Relaxed structures: P63/mmc AuSn(10-11) on C2/m Nb6C5(110)

3 cells of AuSn(10-11) on 3 of Nb6C5(110), with [2-1-1-3] along [1-12]; the film is strained by +2.5% and −1.4% in the plane and −0.6% along its normal. The learned potential PET-MAD placed the film on the substrate, for up to three pairs of terminations. DFT then relaxed up to 6 Å on each side of the interface, with the rest of the substrate held and the rest of the film rigid, and the same atoms of each slab alone.

The interface (24 Au, 45 C, 54 Nb and 24 Sn atoms), relaxed in r2SCAN+rVV10:
147
Lattice="4.5467 5.3934 0 -11.861 5.3934 0 0 0 38.4" pbc="T T F"
Nb -8.251 3.994 6.818
Nb -2.782 3.994 6.818
Nb 2.687 3.994 6.818
C -3.635 2.163 7.095
C -10.027 7.556 7.095
C -4.558 7.556 7.095
Nb -10.956 5.586 7.594
Nb -5.487 5.586 7.594
Nb -0.018 5.586 7.594
C -6.483 3.561 7.708
C -1.014 3.561 7.708
C -7.406 8.954 7.708
Nb -1.901 1.617 8.302
Nb -8.293 7.011 8.302
Nb -2.824 7.011 8.302
C -9.185 4.917 8.511
C -3.715 4.917 8.511
C 1.754 4.917 8.511
Nb -4.676 2.921 8.822
Nb 0.793 2.921 8.822
Nb -5.598 8.314 8.822
C -0.022 0.915 9.286
C -6.413 6.308 9.286
C -0.944 6.308 9.286
Nb -7.467 4.355 9.683
Nb -1.997 4.355 9.683
Nb 3.472 4.355 9.683
C -2.789 2.312 10.061
C -9.18 7.705 10.061
C -3.711 7.705 10.061
Nb -10.062 5.794 10.457
Nb -4.593 5.794 10.457
Nb 0.876 5.794 10.457
Nb -0.925 1.613 11.201
Nb -7.316 7.007 11.201
Nb -1.847 7.007 11.201
C -8.243 5.104 11.59
C -2.774 5.104 11.59
C 2.696 5.104 11.59
Nb -3.572 3.049 12.019
Nb 1.898 3.049 12.019
Nb -4.494 8.443 12.019
C 0.89 1.096 12.344
C -5.502 6.489 12.344
C -0.033 6.489 12.344
Nb -6.409 4.525 12.797
Nb -0.939 4.525 12.797
Nb -7.331 9.918 12.797
C -1.845 2.466 13.09
C -8.237 7.86 13.09
C -2.768 7.86 13.09
Nb -9.142 5.801 13.383
Nb -3.673 5.801 13.383
Nb 1.796 5.801 13.383
C -4.58 3.837 13.836
C 0.89 3.837 13.836
C -5.502 9.23 13.836
Nb -0.119 1.883 14.161
Nb -6.51 7.277 14.161
Nb -1.041 7.277 14.161
C -7.315 5.232 14.59
C -1.838 5.229 14.584
C 3.63 5.23 14.591
Nb -2.752 3.337 14.985
Nb 2.722 3.336 14.989
Nb -3.676 8.728 14.984
Nb -5.486 4.535 15.733
Nb -0.012 4.524 15.733
Nb -6.408 9.915 15.74
C -0.906 2.622 16.101
C -7.295 8.01 16.098
C -1.839 8.026 16.101
Nb -8.095 5.976 16.525
Nb -2.614 5.962 16.504
Nb 2.849 5.969 16.519
C -3.669 4.024 16.878
C 1.812 4.012 16.883
C -4.601 9.421 16.886
Nb -5.448 7.414 17.322
Nb 0.949 2.017 17.355
Nb 0.022 7.432 17.361
C -11.85 5.403 17.698
C -6.395 5.404 17.672
C -0.913 5.402 17.676
Nb -7.3 3.319 17.875
Nb -1.829 3.324 17.909
Nb -8.2 8.723 17.922
C -2.725 1.389 18.356
C -9.093 6.756 18.399
C -3.619 6.775 18.39
Nb -4.606 4.782 18.615
Nb 0.874 4.781 18.623
Nb -10.069 4.747 18.651
C -5.486 2.777 19.117
C -0.023 2.757 19.06
C -6.365 8.152 19.08
Nb -0.983 0.922 19.42
Nb -7.335 6.308 19.445
Nb -1.881 6.328 19.411
Sn 2.944 3.549 20.763
Sn -2.554 3.916 20.982
Sn -6.072 3.704 21.084
Au 0.187 3.161 21.213
Sn -5.278 7.53 21.151
Au -8.728 4.593 21.266
Sn 0.991 6.015 21.376
Sn -11.17 5.792 21.71
Au -2.848 6.539 21.985
Au -7.744 7.016 22.337
Au -4.17 2.88 22.915
Au 2.822 4.743 23.224
Sn 0.538 3.357 23.966
Au -4.536 7.764 24.055
Sn -8.594 5.147 24.173
Sn -1.595 7.048 24.332
Au -2.141 4.273 24.376
Au -11.355 5.927 24.436
Sn -4.845 5.08 24.625
Sn -7.139 8.502 24.638
Sn -2.384 1.508 24.725
Au -7.038 3.644 25.939
Au -0.054 5.441 25.939
Au -9.476 7.239 25.939
Sn 0.186 0.548 27.253
Sn -2.252 4.144 27.253
Sn -4.69 7.739 27.253
Au -2.606 1.321 27.485
Au -5.044 4.917 27.485
Au -7.482 8.513 27.485
Sn 1.603 3.903 27.702
Sn -7.82 5.701 27.702
Sn -0.835 7.499 27.702
Au -0.586 2.631 29.01
Au -3.024 6.227 29.01
Au -5.462 9.823 29.01
Sn -5.297 4.828 30.256
Sn 1.687 6.625 30.256
Sn -7.736 8.423 30.256
Au 1.412 3.842 30.611
Au -8.011 5.64 30.611
Au -1.027 7.438 30.611
Sn -1.214 4.717 30.918
Sn -10.637 6.515 30.918
Sn -3.652 8.312 30.918
Au -3.406 3.475 31.651
Au 3.579 5.273 31.651
Au -5.844 7.071 31.651

The strained slab of P63/mmc AuSn(10-11) alone (24 Au and 24 Sn atoms), relaxed in r2SCAN+rVV10:
48
Lattice="4.5467 5.3934 0 -11.861 5.3934 0 0 0 24" pbc="T T F"
Sn -5.897 4.19 6.738
Sn 1.087 5.988 6.738
Sn -8.335 7.787 6.738
Au 0.759 3.075 7.062
Sn -1.819 3.964 7.12
Au -8.663 4.874 7.062
Sn -11.242 5.761 7.12
Au -1.68 6.671 7.062
Sn -4.257 7.561 7.12
Au -4.078 2.819 8.403
Au 2.906 4.617 8.404
Au -6.516 6.415 8.403
Sn 0.739 3.367 9.81
Sn -8.684 5.165 9.81
Sn -1.699 6.962 9.81
Au 0.407 0.545 9.97
Au -2.032 4.14 9.97
Au -4.47 7.736 9.97
Sn -2.389 1.322 10.171
Sn -4.827 4.917 10.171
Sn -7.265 8.513 10.171
Au -7.042 3.647 11.552
Au -0.057 5.444 11.552
Au -9.48 7.242 11.552
Sn 0.183 0.551 12.865
Sn -2.255 4.146 12.865
Sn -4.693 7.742 12.865
Au -2.609 1.324 13.097
Au -5.047 4.92 13.097
Au -7.485 8.516 13.097
Sn 1.599 3.906 13.314
Sn -7.824 5.704 13.314
Sn -0.839 7.502 13.314
Au -0.589 2.634 14.622
Au -3.027 6.23 14.622
Au -5.465 9.826 14.622
Sn -5.301 4.83 15.867
Sn 1.684 6.628 15.867
Sn -7.739 8.426 15.867
Au 1.408 3.845 16.223
Au -8.015 5.643 16.223
Au -1.03 7.441 16.223
Sn -1.218 4.72 16.53
Sn -10.641 6.518 16.53
Sn -3.656 8.315 16.53
Au -3.41 3.478 17.263
Au 3.575 5.276 17.263
Au -5.848 7.074 17.263

The interface (24 Au, 45 C, 54 Nb and 24 Sn atoms), relaxed in r2SCAN+rVV10:
147
Lattice="4.5467 5.3934 0 -11.861 5.3934 0 0 0 38.4" pbc="T T F"
Nb -8.251 3.994 6.961
Nb -2.782 3.994 6.961
Nb 2.687 3.994 6.961
C -3.635 2.163 7.238
C -10.027 7.556 7.238
C -4.558 7.556 7.238
Nb -10.956 5.586 7.737
Nb -5.487 5.586 7.737
Nb -0.018 5.586 7.737
C -6.483 3.561 7.851
C -1.014 3.561 7.851
C -7.406 8.954 7.851
Nb -1.901 1.617 8.445
Nb -8.293 7.011 8.445
Nb -2.824 7.011 8.445
C -9.185 4.917 8.655
C -3.715 4.917 8.655
C 1.754 4.917 8.655
Nb -4.676 2.921 8.965
Nb 0.793 2.921 8.965
Nb -5.598 8.314 8.965
C -0.022 0.915 9.429
C -6.413 6.308 9.429
C -0.944 6.308 9.429
Nb -7.467 4.355 9.826
Nb -1.997 4.355 9.826
Nb 3.472 4.355 9.826
C -2.789 2.312 10.204
C -9.18 7.705 10.204
C -3.711 7.705 10.204
Nb -10.062 5.794 10.6
Nb -4.593 5.794 10.6
Nb 0.876 5.794 10.6
Nb -0.925 1.613 11.344
Nb -7.316 7.007 11.344
Nb -1.847 7.007 11.344
C -8.243 5.104 11.733
C -2.774 5.104 11.733
C 2.696 5.104 11.733
Nb -3.572 3.049 12.162
Nb 1.898 3.049 12.162
Nb -4.494 8.443 12.162
C 0.89 1.096 12.487
C -5.502 6.489 12.487
C -0.033 6.489 12.487
Nb -6.409 4.525 12.94
Nb -0.939 4.525 12.94
Nb -7.331 9.918 12.94
C -1.845 2.466 13.233
C -8.237 7.86 13.233
C -2.768 7.86 13.233
Nb -9.142 5.801 13.526
Nb -3.673 5.801 13.526
Nb 1.796 5.801 13.526
C -4.58 3.837 13.979
C 0.89 3.837 13.979
C -5.502 9.23 13.979
Nb -0.119 1.883 14.304
Nb -6.51 7.277 14.304
Nb -1.041 7.277 14.304
C -7.305 5.227 14.733
C -1.842 5.228 14.732
C 3.626 5.231 14.733
Nb -2.755 3.337 15.133
Nb 2.714 3.331 15.122
Nb -3.669 8.729 15.126
Nb -5.479 4.521 15.893
Nb -0.017 4.527 15.887
Nb -6.396 9.918 15.867
C -0.909 2.626 16.244
C -7.29 8.011 16.232
C -1.828 8.014 16.252
Nb -8.085 5.964 16.656
Nb -2.619 5.969 16.668
Nb 2.868 5.972 16.657
C 1.797 4.033 17.027
C -4.578 9.404 17.025
C -3.667 4.025 17.054
Nb 0.967 2.016 17.474
Nb -5.444 7.406 17.492
Nb 0.026 7.426 17.499
C 0.008 0.014 17.81
C -0.895 5.41 17.817
C -6.385 5.41 17.862
Nb -1.809 3.339 18.035
Nb -8.21 8.73 18.009
Nb -7.296 3.326 18.064
C -2.656 1.362 18.509
C -9.101 6.781 18.524
C -3.64 6.77 18.542
Nb 0.883 4.741 18.774
Nb -10.086 4.768 18.761
Nb -4.613 4.78 18.799
C -5.506 2.777 19.234
C -6.403 8.172 19.196
C 0.053 2.791 19.299
Nb -1.889 6.319 19.544
Nb -0.898 0.948 19.582
Nb -7.361 6.396 19.577
Au -3.715 1.902 20.488
Au -8.579 9.158 20.805
Au -1.572 3.757 20.876
Sn -8.351 3.841 21.012
Sn 1.078 2.475 21.473
Au -6.1 5.117 21.709
Au -10.747 5.184 21.702
Au -3.767 6.725 21.992
Sn -0.869 6.056 22.248
Sn -6.52 7.823 22.222
Sn 2.691 6.018 22.34
Sn -3.792 3.931 22.435
Au -8.727 6.047 23.489
Au 0.674 4.219 23.561
Au -1.913 8.187 23.653
Sn -6.406 10.324 24.719
Sn -1.532 3.095 24.771
Sn -4.01 6.716 24.849
Au -6.791 7.526 24.993
Au 2.643 5.692 25.096
Au -4.313 3.824 25.157
Sn 2.341 2.836 25.312
Sn -7.101 4.76 25.409
Sn -0.14 6.423 25.359
Au 0.075 1.55 26.62
Au -2.363 5.146 26.62
Au -4.801 8.742 26.62
Sn -4.566 3.893 27.982
Sn 2.419 5.691 27.982
Sn -7.004 7.489 27.982
Au 2.071 2.858 28.186
Au -7.351 4.656 28.186
Au -0.367 6.454 28.186
Sn -0.693 3.628 28.373
Sn -10.116 5.426 28.373
Sn -3.131 7.224 28.373
Au -2.883 2.402 29.749
Au -5.321 5.998 29.749
Au -7.759 9.593 29.749
Sn 1.852 3.029 31.063
Sn -7.571 4.827 31.063
Sn -0.586 6.625 31.063
Au -0.733 3.914 31.152
Au -10.156 5.712 31.152
Au -3.171 7.51 31.152
Sn -1.052 1.028 31.454
Sn -3.491 4.624 31.454
Sn -5.929 8.22 31.454

The strained slab of P63/mmc AuSn(10-11) alone (24 Au and 24 Sn atoms), relaxed in r2SCAN+rVV10:
48
Lattice="4.5467 5.3934 0 -11.861 5.3934 0 0 0 24" pbc="T T F"
Au -3.469 1.742 6.816
Au -5.907 5.338 6.817
Au -8.345 8.934 6.817
Sn 1.289 2.304 7.386
Sn -8.134 4.102 7.386
Sn -1.149 5.9 7.386
Au -1.306 3.191 7.804
Au -10.729 4.989 7.804
Au -3.744 6.787 7.804
Sn -3.983 4.013 8.176
Sn 3.001 5.811 8.176
Sn -6.421 7.609 8.176
Au 0.698 4.433 9.311
Au -8.725 6.231 9.311
Au -1.74 8.029 9.311
Sn -1.497 3.143 10.67
Sn -3.935 6.739 10.671
Sn -6.373 10.335 10.67
Au -4.33 3.928 10.948
Au 2.655 5.726 10.947
Au -6.768 7.524 10.948
Sn 2.305 2.895 11.067
Sn -7.117 4.693 11.067
Sn -0.133 6.49 11.067
Au 0.138 1.593 12.436
Au -2.3 5.189 12.436
Au -4.738 8.784 12.436
Sn -4.503 3.936 13.798
Sn 2.482 5.733 13.798
Sn -6.941 7.531 13.798
Au 2.134 2.9 14.002
Au -7.288 4.698 14.002
Au -0.304 6.496 14.002
Sn -0.63 3.671 14.189
Sn -10.053 5.468 14.189
Sn -3.068 7.266 14.189
Au -2.82 2.444 15.565
Au -5.258 6.04 15.565
Au -7.696 9.636 15.565
Sn 1.915 3.072 16.879
Sn -7.508 4.87 16.879
Sn -0.523 6.667 16.879
Au -0.67 3.957 16.968
Au -10.093 5.755 16.968
Au -3.108 7.552 16.968
Sn -0.99 1.071 17.27
Sn -3.428 4.666 17.27
Sn -5.866 8.262 17.27

The interface (24 Au, 45 C, 54 Nb and 24 Sn atoms), relaxed in r2SCAN+rVV10:
147
Lattice="4.5467 5.3934 0 -11.861 5.3934 0 0 0 38.4" pbc="T T F"
C -4.583 4.554 6.621
C 0.886 4.554 6.621
C -5.506 9.948 6.621
Nb -5.426 2.857 7.01
Nb 0.044 2.857 7.01
Nb -6.348 8.251 7.01
Nb -8.356 4.113 7.721
Nb -2.887 4.113 7.721
Nb 2.582 4.113 7.721
C -3.713 2.194 7.965
C 1.756 2.194 7.965
C -4.636 7.587 7.965
Nb -10.906 5.545 8.418
Nb -5.436 5.545 8.418
Nb 0.033 5.545 8.418
C -6.423 3.552 8.694
C -0.953 3.552 8.694
C -7.345 8.945 8.694
Nb -1.901 1.61 9.206
Nb -8.292 7.004 9.206
Nb -2.823 7.004 9.206
C -9.173 4.938 9.479
C -3.703 4.938 9.479
C 1.766 4.938 9.479
Nb -4.629 2.893 9.883
Nb 0.84 2.893 9.883
Nb -5.551 8.287 9.883
C -0.039 0.92 10.254
C -6.431 6.313 10.254
C -0.962 6.313 10.254
Nb -7.397 4.355 10.579
Nb -1.928 4.355 10.579
Nb 3.541 4.355 10.579
C -2.766 2.305 11.009
C -9.158 7.698 11.009
C -3.688 7.698 11.009
Nb -10.067 5.787 11.393
Nb -4.598 5.788 11.393
Nb 0.872 5.787 11.393
Nb -0.939 1.595 12.147
Nb -7.331 6.988 12.147
Nb -1.862 6.988 12.147
C -8.237 5.09 12.527
C -2.768 5.09 12.527
C 2.702 5.09 12.527
Nb -3.572 3.049 12.964
Nb 1.898 3.049 12.964
Nb -4.494 8.443 12.964
C 0.89 1.096 13.289
C -5.502 6.489 13.289
C -0.033 6.489 13.289
Nb -6.409 4.525 13.742
Nb -0.939 4.525 13.742
Nb -7.331 9.918 13.742
C -1.845 2.466 14.035
C -8.237 7.86 14.035
C -2.768 7.86 14.035
Nb -9.147 5.798 14.315
Nb -3.678 5.792 14.319
Nb 1.788 5.794 14.319
C -4.583 3.84 14.776
C 0.883 3.842 14.782
C -5.507 9.242 14.774
Nb -0.117 1.875 15.106
Nb -6.503 7.274 15.098
Nb -1.047 7.276 15.105
C -7.326 5.229 15.531
C -1.856 5.225 15.546
C 3.613 5.225 15.54
Nb -2.774 3.328 15.928
Nb 2.703 3.331 15.935
Nb -3.692 8.728 15.924
Nb -5.486 4.513 16.665
Nb -0.029 4.493 16.674
Nb -6.408 9.9 16.673
C -0.933 2.625 17.067
C -7.346 8.03 17.059
C -1.869 8.036 17.064
Nb -8.097 5.995 17.471
Nb -2.63 6.007 17.49
Nb 2.856 5.981 17.496
C -4.596 9.429 17.838
C -3.678 4.035 17.859
C 1.799 4.019 17.869
Nb 0.895 2.009 18.194
Nb -5.532 7.449 18.164
Nb -0.071 7.447 18.235
C -0.931 5.426 18.538
C -6.383 5.436 18.564
C -7.316 10.777 18.565
Nb -1.923 3.326 18.844
Nb -2.849 8.752 18.837
Nb -8.302 8.684 18.875
C -2.804 1.388 19.211
C -9.155 6.779 19.258
C -3.725 6.825 19.282
Nb -4.639 5.008 19.542
Nb 0.816 4.956 19.534
Nb -10.112 4.94 19.577
Sn 0.147 2.135 20.928
Sn -5.344 2.578 21.146
Sn -8.043 6.157 21.277
Sn -4.3 7.745 21.286
Au -2.618 1.771 21.39
Au -6.963 8.628 21.446
Sn -1.773 4.603 21.517
Sn 2.436 4.407 21.873
Au -5.613 5.194 22.121
Au -10.475 5.616 22.512
Au -2.372 6.831 23.066
Au 0.062 3.334 23.372
Sn -2.228 1.967 24.137
Au -7.304 6.341 24.237
Sn -6.83 9.131 24.345
Au -4.926 2.86 24.543
Sn -4.372 5.632 24.49
Au 2.269 4.535 24.603
Sn -7.634 3.658 24.781
Sn -9.901 7.099 24.812
Sn -0.603 5.479 24.897
Au -0.386 0.435 26.104
Au -2.825 4.03 26.104
Au -5.263 7.626 26.104
Sn -5.023 2.732 27.418
Sn 1.962 4.53 27.418
Sn -7.461 6.328 27.418
Au -0.83 5.304 27.65
Au -10.253 7.102 27.65
Au -3.268 8.899 27.65
Sn -1.168 2.492 27.866
Sn -3.606 6.088 27.866
Sn -6.044 9.684 27.866
Au -5.795 4.816 29.174
Au 1.19 6.614 29.174
Au -8.233 8.412 29.174
Sn 1.354 1.619 30.42
Sn -1.084 5.214 30.42
Sn -3.522 8.81 30.42
Au -1.359 2.431 30.776
Au -3.798 6.027 30.776
Au -6.236 9.622 30.776
Sn -3.985 3.306 31.083
Sn 3 5.104 31.083
Sn -6.423 6.901 31.083
Au 0.808 3.862 31.816
Au -8.615 5.66 31.816
Au -1.63 7.458 31.816
